Relaxed crystal structures

CsMo3O9 (C2/m), relaxed in r2SCAN:
{"group": "C2/m", "cell": {"a": 16.448, "b": 7.675, "c": 6.414, "beta": 94.47}, "sites": [["Cs", "4i", 0.1987, 0, 0.8247], ["Mo", "4i", 0.3912, 0, 0.3528], ["Mo", "8j", 0.053, 0.2395, 0.2702], ["O", "4g", 0, 0.2415, 0], ["O", "4i", 0.0333, 0, 0.2972], ["O", "4i", 0.299, 0, 0.4566], ["O", "4i", 0.3683, 0, 0.0894], ["O", "4i", 0.4643, 0, 0.6903], ["O", "8j", 0.0732, 0.2638, 0.592], ["O", "8j", 0.1516, 0.234, 0.2187]]}

YMo16O44 (R-3), relaxed in r2SCAN:
{"group": "R-3", "cell": {"a": 10.85, "c": 27.459}, "sites": [["Y", "3a", 0, 0, 0], ["Mo", "6c", 0, 0, 0.1462], ["Mo", "6c", 0, 0, 0.3827], ["Mo", "18f", 0.0174, 0.4675, 0.1274], ["Mo", "18f", 0.052, 0.5486, 0.381], ["O", "6c", 0, 0, 0.0829], ["O", "18f", 0.0218, 0.3995, 0.4172], ["O", "18f", 0.0202, 0.8566, 0.1673], ["O", "18f", 0.0378, 0.2303, 0.2494], ["O", "18f", 0.0423, 0.7771, 0.5004], ["O", "18f", 0.0301, 0.2241, 0.9733], ["O", "18f", 0.0615, 0.1628, 0.4197], ["O", "18f", 0.0693, 0.1684, 0.6647]]}

ScMoO2 (P2/c), relaxed in r2SCAN:
{"group": "P2/c", "cell": {"a": 6.546, "b": 3.122, "c": 5.421, "beta": 106.17}, "sites": [["Sc", "2e", 0, 0.245, 0.25], ["Mo", "2f", 0.5, 0.6746, 0.25], ["O", "4g", 0.1686, 0.2585, 0.6398]]}

ScMoO2 (P21/m), no spin, relaxed in r2SCAN:
{"group": "P2_1/m", "cell": {"a": 5.669, "b": 3.265, "c": 6.061, "beta": 106.41}, "sites": [["Sc", "2e", 0.2454, 0.25, 0.4757], ["Mo", "2e", 0.8509, 0.25, 0.0048], ["O", "2e", 0.6196, 0.25, 0.6804], ["O", "2e", 0.8479, 0.25, 0.339]]}

LiMo3O8 (C2/m), relaxed in r2SCAN:
{"group": "C2/m", "cell": {"a": 8.818, "b": 5.801, "c": 6.372, "beta": 92.03}, "sites": [["Li", "2a", 0, 0, 0], ["Mo", "2c", 0, 0, 0.5], ["Mo", "4i", 0.3531, 0, 0.2482], ["O", "4i", 0.2287, 0, 0.4601], ["O", "4i", 0.2464, 0, 0.0187], ["O", "8j", 0.0274, 0.2449, 0.7371]]}

Tl3Mo10O30 (C2/m), relaxed in r2SCAN:
{"group": "C2/m", "cell": {"a": 18.753, "b": 7.53, "c": 10.197, "beta": 119.43}, "sites": [["Tl", "2a", 0, 0, 0], ["Tl", "4i", 0.3106, 0, 0.7664], ["Mo", "4i", 0.2762, 0, 0.3275], ["Mo", "8j", 0.0769, 0.2446, 0.456], ["Mo", "8j", 0.1395, 0.2505, 0.8448], ["O", "4e", 0.25, 0.25, 0], ["O", "4i", 0.0781, 0, 0.4904], ["O", "4i", 0.1432, 0, 0.8277], ["O", "4i", 0.1842, 0, 0.1666], ["O", "4i", 0.2533, 0, 0.4711], ["O", "4i", 0.3435, 0, 0.1917], ["O", "4i", 0.4144, 0, 0.5105], ["O", "8j", 0.0386, 0.2538, 0.6456], ["O", "8j", 0.0903, 0.2789, 0.9439], ["O", "8j", 0.0972, 0.2413, 0.3121], ["O", "8j", 0.1834, 0.2585, 0.657]]}

La3Mo14O30 (P-1), relaxed in r2SCAN:
{"group": "P-1", "cell": {"a": 7.079, "b": 7.537, "c": 10.13, "alpha": 95.29, "beta": 99.85, "gamma": 97.76}, "sites": [["La", "1a", 0, 0, 0], ["La", "2i", -0.0007, 0.3948, 0.3254], ["Mo", "2i", 0.1474, 0.8988, 0.3354], ["Mo", "2i", 0.1531, 0.4558, 0.9649], ["Mo", "2i", 0.1573, 0.0103, 0.5882], ["Mo", "2i", 0.49, 0.4197, 0.7073], ["Mo", "2i", 0.4962, 0.1972, 0.1661], ["Mo", "2i", 0.498, 0.8726, 0.0825], ["Mo", "2i", 0.5, 0.3333, 0.4582], ["O", "2i", -0.0006, 0.6562, 0.9138], ["O", "2i", 0.0017, 0.2164, 0.5272], ["O", "2i", 0.0116, 0.299, 0.8123], ["O", "2i", 0.0096, 0.9257, 0.7356], ["O", "2i", 0.2857, 0.453, 0.5386], ["O", "2i", 0.2979, 0.9078, 0.9197], ["O", "2i", 0.3029, 0.9824, 0.1826], ["O", "2i", 0.31, 0.2523, 0.0077], ["O", "2i", 0.3134, 0.7014, 0.3696], ["O", "2i", 0.324, 0.5561, 0.8201], ["O", "2i", 0.3265, 0.3426, 0.2765], ["O", "2i", 0.3327, 0.8127, 0.6521], ["O", "2i", 0.3317, 0.0874, 0.4579], ["O", "2i", 0.3465, 0.6187, 0.0983], ["O", "2i", 0.3498, 0.1872, 0.733]]}

GaMoO2 (P2/c), relaxed in r2SCAN:
{"group": "P2/c", "cell": {"a": 6.926, "b": 2.855, "c": 4.784, "beta": 103.39}, "sites": [["Ga", "2e", 0, 0.2435, 0.25], ["Mo", "2f", 0.5, 0.6988, 0.25], ["O", "4g", 0.304, 0.2131, 0.3513]]}

LaMo2O6 (P-31m), relaxed in r2SCAN:
{"group": "P-31m", "cell": {"a": 5.295, "c": 5.11}, "sites": [["La", "1a", 0, 0, 0], ["Mo", "2d", "1/3", "2/3", 0.5], ["O", "6k", 0.3715, 0, 0.2881]]}
